Relaxed structures: P4/mmm TiAl(001) on Fm-3m ScSe(100)

2 cells of TiAl(001) on 1 of ScSe(100), with [1-10] along [011]; the film is strained by −2.8% and −2.8% in the plane and +3.1% along its normal. The learned potential PET-MAD placed the film on the substrate, for up to three pairs of terminations. DFT then relaxed up to 6 Å on each side of the interface, with the rest of the substrate held and the rest of the film rigid, and the same atoms of each slab alone.

The interface (6 Al, 5 Sc, 5 Se and 6 Ti atoms), relaxed in r2SCAN+rVV10:
22
Lattice="3.8564 0 0 0 3.8564 0 0 0 38.4" pbc="T T F"
Se 1.926 1.918 7.418
Sc 3.855 3.846 7.774
Sc 1.927 1.918 10.201
Se 3.854 3.847 10.341
Sc 0 0 12.991
Se 1.928 1.928 12.991
Se 0.003 3.855 15.613
Sc 1.931 1.926 15.887
Sc 0.006 3.856 18.197
Se 1.935 1.928 18.733
Ti 1.936 0 20.724
Ti 0.007 1.928 20.724
Al 0.008 0 22.774
Al 1.936 1.928 22.791
Ti 1.936 0 24.883
Ti 0.008 1.928 24.883
Al 0.008 0 26.945
Al 1.936 1.928 26.945
Ti 1.938 0 29.039
Ti 0.01 1.928 29.039
Al 0.007 0.002 31.036
Al 1.935 1.93 31.036

The strained slab of P4/mmm TiAl(001) alone (6 Al and 6 Ti atoms), relaxed in r2SCAN+rVV10:
12
Lattice="3.8564 0 0 0 3.8564 0 0 0 24" pbc="T T F"
Ti 0.014 1.926 6.833
Ti 1.942 3.854 6.832
Al 1.942 1.925 8.842
Al 0.014 3.853 8.842
Ti 0.014 1.926 10.96
Ti 1.942 3.854 10.961
Al 1.942 1.926 13.021
Al 0.014 3.854 13.021
Ti 0.015 1.926 15.115
Ti 1.944 3.854 15.115
Al 0.013 0 17.111
Al 1.941 1.928 17.111

The interface (6 Al, 5 Sc, 5 Se and 6 Ti atoms), relaxed in r2SCAN+rVV10:
22
Lattice="3.8564 0 0 0 3.8564 0 0 0 38.4" pbc="T T F"
Se 1.926 1.918 6.987
Sc 3.855 3.846 7.343
Sc 1.927 1.918 9.769
Se 3.854 3.847 9.91
Sc 0 0 12.559
Se 1.928 1.928 12.559
Se 0.001 0.003 15.306
Sc 1.929 1.931 15.281
Se 1.931 1.929 17.92
Sc 0.004 3.856 18.718
Al 0.004 1.925 21.075
Al 1.933 3.853 21.075
Ti 1.932 1.925 23.196
Ti 0.004 3.853 23.183
Al 0.004 1.924 25.266
Al 1.933 3.852 25.266
Ti 1.933 1.924 27.343
Ti 0.004 3.852 27.343
Al 0.003 1.926 29.409
Al 1.931 3.854 29.409
Ti 1.929 1.921 31.398
Ti 0.001 3.849 31.398

The strained slab of P4/mmm TiAl(001) alone (6 Al and 6 Ti atoms), relaxed in r2SCAN+rVV10:
12
Lattice="3.8564 0 0 0 3.8564 0 0 0 24" pbc="T T F"
Al 0.008 1.918 6.886
Al 1.936 3.847 6.886
Ti 1.936 1.919 8.874
Ti 0.008 3.847 8.875
Al 0.009 1.918 10.989
Al 1.937 3.846 10.989
Ti 1.937 1.918 13.056
Ti 0.009 3.846 13.056
Al 0.007 1.92 15.122
Al 1.936 3.848 15.122
Ti 1.933 1.915 17.111
Ti 0.005 3.843 17.111
